Relaxed structures from a DFT study of NCCN adsorbed on Mo(321)

They can include metastable forms and reference structures, such as a clean host or a free molecule. Learned potentials proposed many of the starting structures, and made any amorphous part.

A slab (C2Mo66N2), relaxed in rev-vdW-DF2 with the first 30 atoms held:
70
Lattice="9.9571 0 0 -1.9914 11.1768 0 0 0 22.5" pbc="T T F"
Mo 0 0 6
Mo 7.966 1.863 6
Mo 5.974 3.726 6
Mo 3.983 5.588 6
Mo 1.991 7.451 6
Mo 0 9.314 6
Mo 2.987 0.532 6.841
Mo 0.996 2.395 6.841
Mo 8.961 4.258 6.841
Mo 6.97 6.121 6.841
Mo 4.978 7.983 6.841
Mo 2.987 9.846 6.841
Mo 5.974 1.065 7.683
Mo 3.983 2.927 7.683
Mo 1.991 4.79 7.683
Mo 0 6.653 7.683
Mo 7.966 8.516 7.683
Mo 5.974 10.379 7.683
Mo 8.961 1.597 8.525
Mo 6.97 3.46 8.525
Mo 4.978 5.322 8.525
Mo 2.987 7.185 8.525
Mo 0.996 9.048 8.525
Mo -0.996 10.911 8.525
Mo 3.983 0.266 9.366
Mo 1.991 2.129 9.366
Mo 0 3.992 9.366
Mo 7.966 5.854 9.366
Mo 5.974 7.717 9.366
Mo 3.983 9.58 9.366
Mo 6.993 0.792 10.217
Mo 4.989 2.664 10.173
Mo 3.008 4.516 10.209
Mo 1.014 6.38 10.222
Mo -0.979 8.24 10.217
Mo 6.993 10.107 10.214
Mo 0.04 1.333 11.089
Mo 8.03 3.19 11.076
Mo 6.007 5.023 11.074
Mo 4.011 6.88 11.069
Mo 2.024 8.751 11.072
Mo 0.032 10.613 11.074
Mo 3.014 1.844 11.882
Mo 1.068 3.743 11.917
Mo -0.953 5.553 11.928
Mo 7.011 7.422 11.917
Mo 5.011 9.284 11.907
Mo 3.009 11.144 11.895
Mo 6.067 2.38 12.659
Mo 8.047 0.464 12.768
Mo 4.007 4.231 12.8
Mo 2.008 6.125 12.774
Mo 0.003 7.98 12.774
Mo 7.983 9.836 12.778
Mo 1.016 1.117 13.49
Mo 4.939 6.721 13.486
Mo 2.946 8.539 13.501
Mo 0.984 10.338 13.52
Mo 8.879 2.938 13.596
Mo 6.832 4.866 13.597
Mo 3.892 1.514 14.222
Mo -0.062 5.256 14.24
Mo 7.932 7.187 14.242
Mo 5.93 9.001 14.235
Mo 3.987 10.993 14.223
Mo 1.937 3.494 14.307
N 7.301 1.796 14.385
C 5.471 3.435 14.69
C 6.009 2.038 14.845
N 4.058 3.535 14.828

A slab (C2Mo66N2), relaxed in rev-vdW-DF2 with the first 30 atoms held:
70
Lattice="9.9571 0 0 -1.9914 11.1768 0 0 0 22.5" pbc="T T F"
Mo 0 0 6
Mo 7.966 1.863 6
Mo 5.974 3.726 6
Mo 3.983 5.588 6
Mo 1.991 7.451 6
Mo 0 9.314 6
Mo 2.987 0.532 6.841
Mo 0.996 2.395 6.841
Mo 8.961 4.258 6.841
Mo 6.97 6.121 6.841
Mo 4.978 7.983 6.841
Mo 2.987 9.846 6.841
Mo 5.974 1.065 7.683
Mo 3.983 2.927 7.683
Mo 1.991 4.79 7.683
Mo 0 6.653 7.683
Mo 7.966 8.516 7.683
Mo 5.974 10.379 7.683
Mo 8.961 1.597 8.525
Mo 6.97 3.46 8.525
Mo 4.978 5.322 8.525
Mo 2.987 7.185 8.525
Mo 0.996 9.048 8.525
Mo -0.996 10.911 8.525
Mo 3.983 0.266 9.366
Mo 1.991 2.129 9.366
Mo 0 3.992 9.366
Mo 7.966 5.854 9.366
Mo 5.974 7.717 9.366
Mo 3.983 9.58 9.366
Mo 6.985 0.794 10.207
Mo 4.998 2.662 10.208
Mo 3.001 4.514 10.19
Mo 1.006 6.381 10.186
Mo -0.984 8.24 10.187
Mo 6.985 10.107 10.226
Mo 0.033 1.296 11.069
Mo 7.994 3.17 11.073
Mo 6.008 5.059 11.091
Mo 4.04 6.91 11.088
Mo 2.045 8.756 11.078
Mo 0.034 10.604 11.082
Mo 3.02 1.835 11.893
Mo 1.011 3.683 11.908
Mo -0.967 5.561 11.888
Mo 7.048 7.441 11.91
Mo 5.043 9.277 11.91
Mo 3.024 11.165 11.913
Mo 4.03 4.185 12.736
Mo 2.052 6.01 12.663
Mo 0.035 7.96 12.717
Mo 7.985 0.51 12.772
Mo 5.999 2.392 12.764
Mo 7.981 9.821 12.762
Mo 0.964 1.08 13.499
Mo 8.899 2.935 13.495
Mo 6.932 4.869 13.518
Mo 4.836 6.634 13.635
Mo 2.934 8.614 13.613
Mo 0.931 10.459 13.572
Mo 3.956 1.599 14.239
Mo 1.968 3.405 14.224
Mo 5.97 8.993 14.199
Mo 3.983 10.943 14.232
Mo -0.024 5.242 14.302
Mo 8.031 7.133 14.312
N 1.023 8.628 14.533
N 2.876 6.775 14.559
C 1.626 6.345 14.898
C 0.506 7.41 14.91

A slab (C2Mo66N2), relaxed in rev-vdW-DF2 with the first 30 atoms held:
70
Lattice="9.9571 0 0 -1.9914 11.1768 0 0 0 22.5" pbc="T T F"
Mo 0 0 6
Mo 7.966 1.863 6
Mo 5.974 3.726 6
Mo 3.983 5.588 6
Mo 1.991 7.451 6
Mo 0 9.314 6
Mo 2.987 0.532 6.841
Mo 0.996 2.395 6.841
Mo 8.961 4.258 6.841
Mo 6.97 6.121 6.841
Mo 4.978 7.983 6.841
Mo 2.987 9.846 6.841
Mo 5.974 1.065 7.683
Mo 3.983 2.927 7.683
Mo 1.991 4.79 7.683
Mo 0 6.653 7.683
Mo 7.966 8.516 7.683
Mo 5.974 10.379 7.683
Mo 8.961 1.597 8.525
Mo 6.97 3.46 8.525
Mo 4.978 5.322 8.525
Mo 2.987 7.185 8.525
Mo 0.996 9.048 8.525
Mo -0.996 10.911 8.525
Mo 3.983 0.266 9.366
Mo 1.991 2.129 9.366
Mo 0 3.992 9.366
Mo 7.966 5.854 9.366
Mo 5.974 7.717 9.366
Mo 3.983 9.58 9.366
Mo 6.99 0.791 10.211
Mo 4.993 2.646 10.209
Mo 3.01 4.504 10.206
Mo 1.016 6.375 10.21
Mo -0.978 8.232 10.221
Mo 6.996 10.099 10.212
Mo 7.987 3.173 11.041
Mo 0.043 1.31 11.086
Mo 6.004 5.018 11.068
Mo 4.032 6.902 11.06
Mo 2.026 8.758 11.066
Mo 0.033 10.629 11.076
Mo 3.023 1.85 11.935
Mo 1.04 3.717 11.937
Mo -0.962 5.559 11.927
Mo 6.999 7.414 11.925
Mo 5.016 9.285 11.894
Mo 3.013 11.137 11.898
Mo 7.966 0.51 12.734
Mo 6.005 2.373 12.744
Mo 2.101 6.114 12.735
Mo 4.077 4.272 12.764
Mo 0.009 7.981 12.788
Mo 7.995 9.848 12.774
Mo 8.845 2.881 13.501
Mo 4.975 6.697 13.483
Mo 2.946 8.531 13.5
Mo 0.975 10.404 13.497
Mo 0.972 1.046 13.572
Mo 6.963 4.808 13.59
Mo 4.013 1.597 14.215
Mo 0.107 5.465 14.226
Mo 5.957 9.048 14.236
Mo 3.959 10.864 14.204
Mo 2.002 3.468 14.264
Mo 7.886 7.264 14.309
N 0.35 2.37 15.092
C 8.536 4.156 15.289
N 8.162 5.451 15.334
C -0.063 3.606 15.423

A slab (C2Mo66N2), relaxed in rev-vdW-DF2 with the first 30 atoms held:
70
Lattice="9.9571 0 0 -1.9914 11.1768 0 0 0 22.5" pbc="T T F"
Mo 0 0 6
Mo 7.966 1.863 6
Mo 5.974 3.726 6
Mo 3.983 5.588 6
Mo 1.991 7.451 6
Mo 0 9.314 6
Mo 2.987 0.532 6.841
Mo 0.996 2.395 6.841
Mo 8.961 4.258 6.841
Mo 6.97 6.121 6.841
Mo 4.978 7.983 6.841
Mo 2.987 9.846 6.841
Mo 5.974 1.065 7.683
Mo 3.983 2.927 7.683
Mo 1.991 4.79 7.683
Mo 0 6.653 7.683
Mo 7.966 8.516 7.683
Mo 5.974 10.379 7.683
Mo 8.961 1.597 8.525
Mo 6.97 3.46 8.525
Mo 4.978 5.322 8.525
Mo 2.987 7.185 8.525
Mo 0.996 9.048 8.525
Mo -0.996 10.911 8.525
Mo 3.983 0.266 9.366
Mo 1.991 2.129 9.366
Mo 0 3.992 9.366
Mo 7.966 5.854 9.366
Mo 5.974 7.717 9.366
Mo 3.983 9.58 9.366
Mo 6.996 0.793 10.216
Mo 5.002 2.644 10.199
Mo 3.004 4.521 10.204
Mo 1.016 6.381 10.179
Mo -0.978 8.253 10.212
Mo 6.988 10.113 10.217
Mo 0.046 1.312 11.082
Mo 8.018 3.183 11.091
Mo 6.028 5.034 11.065
Mo 4.026 6.884 11.09
Mo 2.028 8.737 11.084
Mo 0.038 10.618 11.065
Mo 3.02 1.825 11.913
Mo 1.038 3.721 11.921
Mo -0.955 5.602 11.886
Mo 6.999 7.429 11.898
Mo 5.004 9.297 11.908
Mo 3.022 11.119 11.906
Mo 4.065 4.157 12.713
Mo 1.984 6.122 12.728
Mo 0 7.989 12.745
Mo 8.014 0.526 12.771
Mo 6.032 2.306 12.753
Mo 7.983 9.866 12.775
Mo 0.983 1.095 13.494
Mo 8.966 2.974 13.503
Mo 0.968 10.381 13.492
Mo 6.891 4.732 13.577
Mo 4.898 6.755 13.588
Mo 2.958 8.521 13.604
Mo 3.974 1.515 14.222
Mo 7.924 7.187 14.21
Mo 5.935 9.07 14.226
Mo 3.956 10.871 14.239
Mo 2.101 3.602 14.269
Mo -0.196 5.451 14.284
N 5.183 4.92 14.614
C 3.866 4.979 14.782
N 1.723 5.679 14.849
C 2.977 6.266 14.774

A slab (C2Mo66N2), relaxed in rev-vdW-DF2 with the first 30 atoms held:
70
Lattice="9.9571 0 0 -1.9914 11.1768 0 0 0 22.5" pbc="T T F"
Mo 0 0 6
Mo 7.966 1.863 6
Mo 5.974 3.726 6
Mo 3.983 5.588 6
Mo 1.991 7.451 6
Mo 0 9.314 6
Mo 2.987 0.532 6.841
Mo 0.996 2.395 6.841
Mo 8.961 4.258 6.841
Mo 6.97 6.121 6.841
Mo 4.978 7.983 6.841
Mo 2.987 9.846 6.841
Mo 5.974 1.065 7.683
Mo 3.983 2.927 7.683
Mo 1.991 4.79 7.683
Mo 0 6.653 7.683
Mo 7.966 8.516 7.683
Mo 5.974 10.379 7.683
Mo 8.961 1.597 8.525
Mo 6.97 3.46 8.525
Mo 4.978 5.322 8.525
Mo 2.987 7.185 8.525
Mo 0.996 9.048 8.525
Mo -0.996 10.911 8.525
Mo 3.983 0.266 9.366
Mo 1.991 2.129 9.366
Mo 0 3.992 9.366
Mo 7.966 5.854 9.366
Mo 5.974 7.717 9.366
Mo 3.983 9.58 9.366
Mo 6.991 0.781 10.242
Mo 5.008 2.644 10.207
Mo 3.004 4.52 10.199
Mo 1.011 6.378 10.188
Mo -0.993 8.244 10.22
Mo 6.987 10.11 10.234
Mo 2.001 8.76 11.012
Mo 0.038 1.311 11.087
Mo 8.023 3.154 11.092
Mo 6.04 5.024 11.053
Mo 4.027 6.897 11.06
Mo 0.028 10.629 11.066
Mo 3.02 1.834 11.907
Mo 1.036 3.711 11.918
Mo -0.94 5.577 11.905
Mo 7.011 7.434 11.902
Mo 5 9.273 11.93
Mo 3.004 11.154 11.924
Mo 4.077 4.169 12.711
Mo 2.049 6.105 12.723
Mo 0.01 7.981 12.732
Mo 7.969 0.472 12.84
Mo 6.039 2.355 12.789
Mo 7.979 9.862 12.806
Mo 0.981 1.091 13.505
Mo 8.996 2.958 13.522
Mo 6.988 4.777 13.496
Mo 4.961 6.533 13.525
Mo 2.849 8.586 13.497
Mo 0.945 10.408 13.47
Mo 2.097 3.578 14.229
Mo 7.951 7.169 14.219
Mo 3.98 1.599 14.254
Mo -0.051 5.41 14.29
Mo 5.873 8.919 14.261
Mo 3.877 10.936 14.328
C 2.971 6.632 14.68
N 2.023 5.63 14.869
C 3.915 7.622 15.123
N 3.998 8.974 15.321
